Relaxed crystal structures

Fe3ZnN (Pm-3m), relaxed in revTPSS:
{"group": "Pm-3m", "cell": {"a": 3.749}, "sites": [["Zn", "1a", 0, 0, 0], ["Fe", "3c", 0, 0.5, 0.5], ["N", "1b", 0.5, 0.5, 0.5]]}
